Relaxed structures: Fm-3m Al(111) on P-31c Ti3O(10-11)

16 cells of Al(111) on 2 of Ti3O(10-11), with [1-43] along [1-210]; the film is strained by +2.5% and −4.6% in the plane and +1.2% along its normal. The learned potential PET-MAD placed the film on the substrate, for up to three pairs of terminations. DFT then relaxed up to 6 Å on each side of the interface, with the rest of the substrate held and the rest of the film rigid, and the same atoms of each slab alone.

The interface (Al96O24Ti72), relaxed in r2SCAN+rVV10:
192
Lattice="-10.2539 0 0 -2.5635 -10.4518 0 0 0 38.4" pbc="T T F"
Ti -9.233 -6.749 6.774
Ti -4.107 -6.749 6.774
O -7.641 -7.733 7.123
O -2.514 -7.733 7.123
Ti -8.586 -4.022 7.07
Ti -3.459 -4.022 7.07
Ti -9.249 -1.214 7.425
Ti -4.122 -1.214 7.425
Ti -11.269 -8.862 7.678
Ti -6.142 -8.862 7.678
O -7.636 -2.328 7.658
O -2.509 -2.328 7.658
Ti -6.828 -6.012 7.913
Ti -1.701 -6.012 7.913
Ti -5.982 -3.335 8.295
Ti -0.855 -3.335 8.295
O -10.27 -7.192 8.426
O -5.143 -7.192 8.426
Ti -6.845 -0.558 8.573
Ti -1.718 -0.558 8.573
Ti -8.597 -8.359 8.904
Ti -3.47 -8.359 8.904
O -10.248 -1.628 9.118
O -5.121 -1.628 9.118
Ti -9.441 -5.442 9.264
Ti -4.314 -5.442 9.264
Ti -8.554 -2.777 9.611
Ti -3.427 -2.777 9.611
Ti -11.986 -10.312 9.898
Ti -6.859 -10.312 9.898
Ti -11.087 -7.66 10.29
Ti -5.96 -7.66 10.29
Ti -6.817 -4.758 10.586
Ti -1.69 -4.758 10.586
Ti -5.942 -2.128 10.956
Ti -0.815 -2.128 10.956
O -10.268 -5.907 11.119
O -5.141 -5.907 11.119
Ti -9.384 -9.682 11.261
Ti -4.257 -9.682 11.261
Ti -8.562 -7.042 11.652
Ti -3.435 -7.042 11.652
O -10.254 -0.366 11.77
O -5.127 -0.366 11.77
Ti -9.383 -4.157 11.875
Ti -4.257 -4.157 11.875
Ti -8.561 -1.501 12.314
Ti -3.434 -1.501 12.314
O -7.69 -5.285 12.429
O -2.564 -5.285 12.429
Ti -11.951 -9.07 12.542
Ti -6.824 -9.07 12.542
Ti -11.126 -6.42 12.937
Ti -6.001 -6.424 12.932
O -10.259 -10.194 13.109
O -5.142 -10.196 13.115
Ti -6.859 -3.529 13.218
Ti -1.748 -3.525 13.224
Ti -6.001 -0.885 13.594
Ti -0.881 -0.883 13.611
Ti -9.436 -8.431 13.911
Ti -4.32 -8.428 13.908
Ti -8.511 -5.791 14.306
Ti -3.395 -5.794 14.304
Ti -9.39 -2.893 14.571
Ti -4.255 -2.869 14.624
Ti -8.513 -0.248 14.987
Ti -3.415 -0.238 15.017
O -7.703 -4.027 15.101
O -2.584 -4.031 15.107
Ti -11.934 -7.788 15.214
Ti -6.811 -7.775 15.226
Ti -11.134 -5.147 15.631
Ti -5.989 -5.123 15.636
O -10.248 -8.94 15.798
O -5.14 -8.922 15.791
Ti -6.776 -2.299 15.813
Ti -1.688 -2.287 15.838
Ti -3.434 -9.994 16.316
Ti -8.552 -10.016 16.384
O -10.258 -3.406 16.394
O -5.104 -3.372 16.457
Ti -9.384 -7.207 16.582
Ti -4.247 -7.219 16.602
O -2.509 -8.293 16.969
O -7.656 -8.228 16.992
Ti -8.555 -4.501 16.968
Ti -3.436 -4.53 16.973
Ti -9.53 -1.662 17.221
Ti -4.397 -1.612 17.439
Ti -11.168 -9.447 17.628
Ti -6.036 -9.347 17.669
Ti -1.734 -6.646 17.892
Ti -6.867 -6.543 17.85
Ti -11.155 -3.904 18.189
Al -7.126 -1.267 18.225
Ti -5.953 -3.85 18.273
Al -1.738 -1.085 18.284
Al -9.476 -6.017 19.132
Al -4.281 -6.029 19.216
Al -8.619 -9.559 19.337
Al -3.647 -8.891 19.256
Al -3.472 -3.397 19.576
Al -8.658 -3.258 19.562
Al -9.334 -0.545 19.871
Al -11.047 -8.251 20.057
Al -6.134 -7.942 20.057
Al -3.526 -0.271 20.07
Al -7.093 -5.32 20.243
Al -5.668 -1.923 20.201
Al -1.7 -5.483 20.279
Al -1.06 -2.523 20.397
Al -4.011 -7.908 22.032
Al -8.832 -6.553 22.093
Al -9.41 -9.154 22.19
Al -12.143 -9.744 22.296
Al -3.437 -5.291 22.285
Al -8.178 -3.933 22.334
Al -7.48 -1.317 22.283
Al -2.002 -0.092 22.337
Al -5.472 -3.417 22.35
Al -2.806 -2.68 22.394
Al -4.797 -0.735 22.429
Al -6.738 -8.604 22.479
Al -11.55 -7.154 22.452
Al -6.059 -6.019 22.504
Al -10.862 -4.534 22.47
Al -10.097 -1.914 22.495
Al -10.584 -10.28 24.686
Al -7.861 -9.627 24.686
Al -5.137 -8.974 24.686
Al -2.413 -8.321 24.686
Al -9.944 -7.668 24.686
Al -7.22 -7.014 24.686
Al -4.496 -6.361 24.686
Al -1.773 -5.708 24.686
Al -9.303 -5.055 24.686
Al -6.579 -4.401 24.686
Al -3.855 -3.748 24.686
Al -1.132 -3.095 24.686
Al -8.662 -2.442 24.686
Al -5.938 -1.788 24.686
Al -3.214 -1.135 24.686
Al -0.491 -0.482 24.686
Al -6.259 -10.063 27.011
Al -3.535 -9.409 27.011
Al -11.065 -8.756 27.011
Al -8.341 -8.103 27.011
Al -5.618 -7.45 27.011
Al -2.894 -6.796 27.011
Al -10.424 -6.143 27.011
Al -7.701 -5.49 27.011
Al -4.977 -4.837 27.011
Al -2.253 -4.184 27.011
Al -9.783 -3.53 27.011
Al -7.06 -2.877 27.011
Al -4.336 -2.224 27.011
Al -1.612 -1.571 27.011
Al -9.143 -0.917 27.011
Al -6.419 -0.264 27.011
Al -12.237 -9.845 29.327
Al -9.514 -9.191 29.327
Al -6.79 -8.538 29.327
Al -4.066 -7.885 29.327
Al -11.597 -7.232 29.327
Al -8.873 -6.579 29.327
Al -6.149 -5.925 29.327
Al -3.425 -5.272 29.327
Al -10.956 -4.619 29.327
Al -8.232 -3.966 29.327
Al -5.508 -3.312 29.327
Al -2.784 -2.659 29.327
Al -10.315 -2.006 29.327
Al -7.591 -1.353 29.327
Al -4.867 -0.699 29.327
Al -2.144 -0.046 29.327
Al -10.66 -10.28 31.666
Al -7.936 -9.626 31.666
Al -5.212 -8.973 31.666
Al -2.489 -8.32 31.666
Al -10.019 -7.666 31.666
Al -7.295 -7.013 31.666
Al -4.571 -6.36 31.666
Al -1.848 -5.707 31.666
Al -9.378 -5.053 31.666
Al -6.654 -4.4 31.666
Al -3.93 -3.747 31.666
Al -1.207 -3.094 31.666
Al -8.737 -2.441 31.666
Al -6.013 -1.787 31.666
Al -3.29 -1.134 31.666
Al -0.566 -0.481 31.666

The strained slab of Fm-3m Al(111) alone (Al96), relaxed in r2SCAN+rVV10:
96
Lattice="-10.2539 0 0 -2.5635 -10.4518 0 0 0 25.6" pbc="T T F"
Al -6.18 -10.087 7.015
Al -3.456 -9.434 7.015
Al -10.986 -8.781 7.015
Al -8.263 -8.127 7.015
Al -5.539 -7.474 7.015
Al -2.815 -6.821 7.015
Al -10.345 -6.168 7.014
Al -7.622 -5.514 7.015
Al -4.898 -4.861 7.015
Al -2.174 -4.208 7.015
Al -9.704 -3.555 7.015
Al -6.981 -2.901 7.015
Al -4.257 -2.248 7.015
Al -1.534 -1.595 7.015
Al -9.064 -0.942 7.015
Al -6.34 -0.288 7.015
Al -12.153 -9.867 9.359
Al -9.429 -9.214 9.359
Al -6.705 -8.561 9.359
Al -3.982 -7.907 9.359
Al -11.512 -7.254 9.359
Al -8.788 -6.601 9.359
Al -6.064 -5.948 9.359
Al -3.341 -5.295 9.359
Al -10.871 -4.641 9.359
Al -8.147 -3.988 9.359
Al -5.424 -3.335 9.359
Al -2.7 -2.682 9.359
Al -10.23 -2.028 9.359
Al -7.506 -1.375 9.359
Al -4.783 -0.722 9.359
Al -2.059 -0.069 9.359
Al -10.591 -10.311 11.638
Al -7.868 -9.658 11.638
Al -5.144 -9.005 11.638
Al -2.42 -8.351 11.638
Al -9.95 -7.698 11.638
Al -7.227 -7.045 11.638
Al -4.503 -6.392 11.638
Al -1.779 -5.738 11.638
Al -9.31 -5.085 11.638
Al -6.586 -4.432 11.638
Al -3.862 -3.779 11.638
Al -1.139 -3.125 11.638
Al -8.669 -2.472 11.638
Al -5.945 -1.819 11.638
Al -3.221 -1.166 11.638
Al -0.498 -0.512 11.638
Al -6.266 -10.093 13.963
Al -3.542 -9.44 13.963
Al -11.072 -8.787 13.963
Al -8.348 -8.134 13.963
Al -5.625 -7.48 13.963
Al -2.901 -6.827 13.963
Al -10.431 -6.174 13.963
Al -7.707 -5.521 13.963
Al -4.984 -4.867 13.963
Al -2.26 -4.214 13.963
Al -9.79 -3.561 13.963
Al -7.067 -2.908 13.963
Al -4.343 -2.255 13.963
Al -1.619 -1.601 13.963
Al -9.149 -0.948 13.963
Al -6.426 -0.295 13.963
Al -12.244 -9.875 16.279
Al -9.521 -9.222 16.279
Al -6.797 -8.569 16.279
Al -4.073 -7.916 16.279
Al -11.603 -7.262 16.279
Al -8.88 -6.609 16.279
Al -6.156 -5.956 16.279
Al -3.432 -5.303 16.279
Al -10.963 -4.649 16.279
Al -8.239 -3.996 16.279
Al -5.515 -3.343 16.279
Al -2.791 -2.69 16.279
Al -10.322 -2.037 16.279
Al -7.598 -1.383 16.279
Al -4.874 -0.73 16.279
Al -2.151 -0.077 16.279
Al -10.667 -10.31 18.618
Al -7.943 -9.657 18.618
Al -5.219 -9.004 18.618
Al -2.495 -8.35 18.618
Al -10.026 -7.697 18.618
Al -7.302 -7.044 18.618
Al -4.578 -6.391 18.618
Al -1.855 -5.737 18.618
Al -9.385 -5.084 18.618
Al -6.661 -4.431 18.618
Al -3.937 -3.778 18.618
Al -1.214 -3.124 18.618
Al -8.744 -2.471 18.618
Al -6.02 -1.818 18.618
Al -3.297 -1.165 18.618
Al -0.573 -0.511 18.618

The interface (Al96O24Ti72), relaxed in r2SCAN+rVV10:
192
Lattice="-10.2539 0 0 -2.5635 -10.4518 0 0 0 38.4" pbc="T T F"
Ti -8.586 -9.535 6.797
Ti -3.459 -9.535 6.797
Ti -9.258 -6.767 7.136
Ti -4.131 -6.767 7.136
O -7.631 -7.884 7.398
O -2.504 -7.884 7.398
Ti -8.562 -4.023 7.416
Ti -3.436 -4.023 7.416
Ti -9.241 -1.131 7.707
Ti -4.114 -1.131 7.707
Ti -11.102 -8.91 8.029
Ti -5.975 -8.91 8.029
O -7.65 -2.346 8.053
O -2.523 -2.346 8.053
Ti -6.854 -6.087 8.264
Ti -1.728 -6.087 8.264
Ti -5.969 -3.373 8.64
Ti -0.842 -3.373 8.64
O -10.248 -7.185 8.824
O -5.122 -7.185 8.824
Ti -6.781 -0.586 8.868
Ti -1.654 -0.586 8.868
Ti -8.552 -8.335 9.341
Ti -3.425 -8.335 9.341
O -10.219 -1.635 9.431
O -5.092 -1.635 9.431
Ti -9.429 -5.428 9.606
Ti -4.302 -5.428 9.606
Ti -8.546 -2.772 9.954
Ti -3.419 -2.772 9.954
Ti -11.963 -10.324 10.267
Ti -6.836 -10.324 10.267
Ti -11.067 -7.667 10.657
Ti -5.94 -7.667 10.657
Ti -6.817 -4.761 10.931
Ti -1.69 -4.761 10.931
Ti -5.94 -2.13 11.3
Ti -0.813 -2.13 11.3
O -10.264 -5.903 11.472
O -5.137 -5.903 11.472
Ti -9.389 -9.693 11.614
Ti -4.263 -9.693 11.614
Ti -8.557 -7.04 12
Ti -3.43 -7.04 12
O -10.254 -0.373 12.113
O -5.127 -0.373 12.113
Ti -9.383 -4.157 12.229
Ti -4.257 -4.157 12.229
Ti -8.561 -1.501 12.668
Ti -3.434 -1.501 12.668
O -7.696 -5.285 12.794
O -2.574 -5.285 12.797
Ti -11.955 -9.068 12.877
Ti -6.828 -9.07 12.893
Ti -11.132 -6.405 13.303
Ti -5.995 -6.406 13.303
O -10.277 -10.185 13.456
O -5.135 -10.183 13.463
Ti -6.865 -3.535 13.575
Ti -1.744 -3.532 13.573
Ti -6.021 -0.875 13.938
Ti -0.875 -0.874 13.948
Ti -9.463 -8.409 14.249
Ti -4.316 -8.42 14.271
Ti -8.528 -5.763 14.69
Ti -3.411 -5.769 14.701
Ti -9.404 -2.889 14.916
Ti -4.281 -2.874 14.911
Ti -8.623 -0.242 15.305
Ti -3.441 -0.232 15.304
O -7.709 -4.02 15.53
O -2.581 -4.014 15.521
Ti -11.965 -7.79 15.573
Ti -6.815 -7.762 15.573
O -10.287 -8.933 16.112
O -5.138 -8.931 16.141
Ti -11.125 -5.123 16.083
Ti -6.002 -5.107 16.124
Ti -6.854 -2.253 16.142
Ti -1.697 -2.268 16.139
Ti -8.626 -10.04 16.604
O -10.249 -3.365 16.693
O -5.129 -3.339 16.684
Ti -3.534 -10.072 16.805
Ti -9.402 -7.218 17.001
Ti -4.276 -7.211 17.016
O -7.699 -8.254 17.282
O -2.562 -8.283 17.318
Ti -8.614 -4.422 17.425
Ti -3.476 -4.362 17.407
Ti -4.489 -1.62 17.609
Ti -9.618 -1.669 17.67
Ti -11.257 -9.51 17.886
Ti -6.192 -9.478 17.881
Ti -6.769 -6.67 18.25
Ti -1.652 -6.631 18.179
Al -2.042 -2.031 18.739
Al -7.119 -2.309 18.761
Al -8.692 -10.412 19.268
Al -4.272 -5.804 19.514
Al -9.302 -5.914 19.591
Al -3.368 -10.356 19.691
Al -5.068 -8.258 19.88
Al -1.838 -4.508 19.87
Al -10.28 -8.289 20
Al -6.809 -4.599 19.966
Al -9.416 -3.257 19.997
Al -4.397 -3.068 19.992
Al -8.54 -0.607 20.164
Al -3.588 -0.392 20.18
Al -7.639 -8.222 20.292
Al -2.565 -7.769 20.362
Al -6.102 -6.613 22.051
Al -9.361 -9.887 22.2
Al -10.873 -5.283 22.243
Al -3.363 -5.931 22.287
Al -8.194 -4.626 22.317
Al -5.433 -4.028 22.329
Al -2.674 -3.33 22.264
Al -7.502 -2.042 22.264
Al -4.778 -1.417 22.336
Al -1.982 -0.754 22.289
Al -3.98 -8.566 22.424
Al -8.84 -7.2 22.39
Al -10.24 -2.654 22.434
Al -9.618 -0.022 22.427
Al -6.621 -9.254 22.461
Al -11.432 -7.906 22.507
Al -7.835 -10.304 24.657
Al -5.112 -9.65 24.657
Al -2.388 -8.997 24.657
Al -9.918 -8.344 24.657
Al -7.195 -7.691 24.657
Al -4.471 -7.038 24.657
Al -1.747 -6.384 24.657
Al -9.277 -5.731 24.657
Al -6.554 -5.078 24.657
Al -3.83 -4.425 24.657
Al -1.106 -3.771 24.657
Al -8.636 -3.118 24.657
Al -5.913 -2.465 24.657
Al -3.189 -1.812 24.657
Al -0.465 -1.158 24.657
Al -7.996 -0.505 24.657
Al -3.51 -10.086 26.982
Al -11.04 -9.433 26.982
Al -8.316 -8.78 26.982
Al -5.592 -8.126 26.982
Al -2.869 -7.473 26.982
Al -10.399 -6.82 26.982
Al -7.675 -6.167 26.982
Al -4.952 -5.513 26.982
Al -2.228 -4.86 26.982
Al -9.758 -4.207 26.982
Al -7.034 -3.554 26.982
Al -4.311 -2.9 26.982
Al -1.587 -2.247 26.982
Al -9.117 -1.594 26.982
Al -6.393 -0.941 26.982
Al -3.67 -0.287 26.982
Al -9.488 -9.868 29.299
Al -6.765 -9.215 29.299
Al -4.041 -8.562 29.299
Al -11.571 -7.908 29.299
Al -8.847 -7.255 29.299
Al -6.124 -6.602 29.299
Al -3.4 -5.949 29.299
Al -10.93 -5.295 29.299
Al -8.207 -4.642 29.299
Al -5.483 -3.989 29.299
Al -2.759 -3.336 29.299
Al -10.289 -2.682 29.299
Al -7.566 -2.029 29.299
Al -4.842 -1.376 29.299
Al -2.118 -0.723 29.299
Al -9.649 -0.069 29.299
Al -7.911 -10.303 31.638
Al -5.187 -9.649 31.638
Al -2.463 -8.996 31.638
Al -9.993 -8.343 31.638
Al -7.27 -7.69 31.638
Al -4.546 -7.037 31.638
Al -1.822 -6.383 31.638
Al -9.352 -5.73 31.638
Al -6.629 -5.077 31.638
Al -3.905 -4.424 31.638
Al -1.181 -3.77 31.638
Al -8.712 -3.117 31.638
Al -5.988 -2.464 31.638
Al -3.264 -1.811 31.638
Al -0.541 -1.157 31.638
Al -8.071 -0.504 31.638

The interface (Al96O24Ti72), relaxed in r2SCAN+rVV10:
192
Lattice="-10.2539 0 0 -2.5635 -10.4518 0 0 0 38.4" pbc="T T F"
Ti -6.546 -1.941 6.719
Ti -1.419 -1.941 6.719
Ti -8.595 -9.595 7.071
Ti -3.468 -9.595 7.071
Ti -9.271 -6.762 7.391
Ti -4.144 -6.762 7.391
O -7.656 -7.879 7.645
O -2.529 -7.879 7.645
Ti -8.692 -3.989 7.655
Ti -3.565 -3.989 7.655
Ti -9.387 -1.143 7.925
Ti -4.26 -1.143 7.925
Ti -11.12 -8.882 8.273
Ti -5.993 -8.882 8.273
O -7.677 -2.316 8.341
O -2.55 -2.316 8.341
Ti -6.844 -6.088 8.501
Ti -1.717 -6.088 8.501
Ti -5.992 -3.389 8.99
Ti -0.865 -3.389 8.99
O -10.246 -7.178 9.089
O -5.119 -7.178 9.089
Ti -6.846 -0.56 9.217
Ti -1.719 -0.56 9.217
Ti -8.56 -8.33 9.598
Ti -3.433 -8.33 9.598
O -10.249 -1.627 9.762
O -5.122 -1.627 9.762
Ti -9.407 -5.425 9.873
Ti -4.28 -5.425 9.873
Ti -8.556 -2.766 10.237
Ti -3.429 -2.766 10.237
Ti -11.995 -10.309 10.535
Ti -6.868 -10.309 10.535
Ti -11.071 -7.666 10.923
Ti -5.944 -7.666 10.923
Ti -6.813 -4.777 11.236
Ti -1.686 -4.777 11.236
Ti -5.955 -2.135 11.616
Ti -0.828 -2.135 11.616
O -10.255 -5.911 11.749
O -5.128 -5.911 11.749
Ti -9.388 -9.681 11.905
Ti -4.261 -9.681 11.905
Ti -8.557 -7.04 12.286
Ti -3.43 -7.04 12.286
O -10.254 -0.373 12.399
O -5.127 -0.373 12.399
Ti -9.383 -4.157 12.515
Ti -4.257 -4.157 12.515
Ti -8.556 -1.488 12.938
Ti -3.425 -1.49 12.934
O -7.702 -5.287 13.072
O -2.572 -5.288 13.078
Ti -11.956 -9.076 13.2
Ti -6.827 -9.079 13.2
Ti -11.135 -6.439 13.562
Ti -6.012 -6.442 13.558
O -10.249 -10.192 13.751
O -5.12 -10.195 13.751
Ti -6.873 -3.526 13.871
Ti -1.742 -3.533 13.878
Ti -6 -0.91 14.249
Ti -0.871 -0.913 14.251
Ti -9.404 -8.431 14.56
Ti -4.277 -8.437 14.564
Ti -8.508 -5.805 14.951
Ti -3.372 -5.813 14.957
Ti -9.34 -2.86 15.229
Ti -4.212 -2.864 15.215
Ti -8.476 -0.266 15.612
Ti -3.349 -0.279 15.608
O -7.663 -4.036 15.759
O -2.541 -4.048 15.776
Ti -11.879 -7.726 15.946
Ti -6.751 -7.736 15.937
Ti -11.055 -5.103 16.218
Ti -5.93 -5.112 16.166
O -10.183 -8.919 16.425
O -5.066 -8.939 16.428
Ti -6.762 -2.351 16.619
Ti -1.643 -2.358 16.618
Ti -8.5 -10.129 16.958
Ti -3.374 -10.128 16.986
O -10.185 -3.373 17
O -5.058 -3.383 16.969
Ti -4.146 -7.281 17.349
Ti -9.248 -7.246 17.331
O -2.517 -8.454 17.549
O -7.646 -8.444 17.541
Ti -8.622 -4.571 17.55
Ti -3.529 -4.628 17.57
Ti -4.21 -1.769 17.925
Ti -9.334 -1.725 17.931
Ti -11.114 -9.388 18.178
Ti -6.021 -9.433 18.161
Al -11.486 -5.978 18.64
Al -6.293 -5.749 18.667
Al -1.677 -1.059 19.133
Al -6.747 -1.002 19.16
Al -2.495 -3.522 19.715
Al -7.669 -3.427 19.812
Al -8.752 -6.039 19.925
Al -9.012 -8.885 20.029
Al -4.05 -8.936 20.024
Al -3.718 -6.142 20.005
Al -5.057 -3.371 20.132
Al -10.261 -3.161 20.173
Al -6.453 -7.766 20.301
Al -4.241 -0.454 20.278
Al -9.544 -0.315 20.272
Al -11.671 -7.958 20.392
Al -7.039 -5.55 22.295
Al -1.548 -4.133 22.34
Al -0.95 -1.504 22.315
Al -4.909 -7.441 22.448
Al -9.803 -6.167 22.399
Al -4.298 -4.82 22.396
Al -6.415 -2.907 22.418
Al -3.66 -2.223 22.368
Al -5.809 -0.28 22.404
Al -5.571 -10.048 22.481
Al -2.833 -9.364 22.488
Al -10.371 -8.802 22.531
Al -7.728 -8.134 22.543
Al -2.247 -6.696 22.511
Al -9.056 -3.572 22.475
Al -8.45 -0.957 22.558
Al -11.533 -9.85 24.753
Al -8.809 -9.197 24.753
Al -6.086 -8.544 24.753
Al -3.362 -7.89 24.753
Al -10.892 -7.237 24.753
Al -8.169 -6.584 24.753
Al -5.445 -5.931 24.753
Al -2.721 -5.277 24.753
Al -10.252 -4.624 24.753
Al -7.528 -3.971 24.753
Al -4.804 -3.318 24.753
Al -2.08 -2.664 24.753
Al -9.611 -2.011 24.753
Al -6.887 -1.358 24.753
Al -4.163 -0.705 24.753
Al -1.44 -0.051 24.753
Al -9.931 -10.286 27.078
Al -7.207 -9.632 27.078
Al -4.484 -8.979 27.078
Al -12.014 -8.326 27.078
Al -9.29 -7.673 27.078
Al -6.566 -7.019 27.078
Al -3.843 -6.366 27.078
Al -11.373 -5.713 27.078
Al -8.649 -5.06 27.078
Al -5.926 -4.406 27.078
Al -3.202 -3.753 27.078
Al -10.732 -3.1 27.078
Al -8.008 -2.447 27.078
Al -5.285 -1.794 27.078
Al -2.561 -1.14 27.078
Al -10.091 -0.487 27.078
Al -5.656 -10.068 29.394
Al -2.932 -9.414 29.394
Al -10.463 -8.761 29.394
Al -7.739 -8.108 29.394
Al -5.015 -7.455 29.394
Al -2.291 -6.801 29.394
Al -9.822 -6.148 29.394
Al -7.098 -5.495 29.394
Al -4.374 -4.842 29.394
Al -1.651 -4.188 29.394
Al -9.181 -3.535 29.394
Al -6.457 -2.882 29.394
Al -3.733 -2.229 29.394
Al -1.01 -1.575 29.394
Al -8.54 -0.922 29.394
Al -5.816 -0.269 29.394
Al -11.608 -9.849 31.733
Al -8.885 -9.196 31.733
Al -6.161 -8.543 31.733
Al -3.437 -7.889 31.733
Al -10.967 -7.236 31.733
Al -8.244 -6.583 31.733
Al -5.52 -5.93 31.733
Al -2.797 -5.276 31.733
Al -10.327 -4.623 31.733
Al -7.603 -3.97 31.733
Al -4.879 -3.317 31.733
Al -2.156 -2.663 31.733
Al -9.686 -2.01 31.733
Al -6.962 -1.357 31.733
Al -4.238 -0.704 31.733
Al -1.515 -0.051 31.733
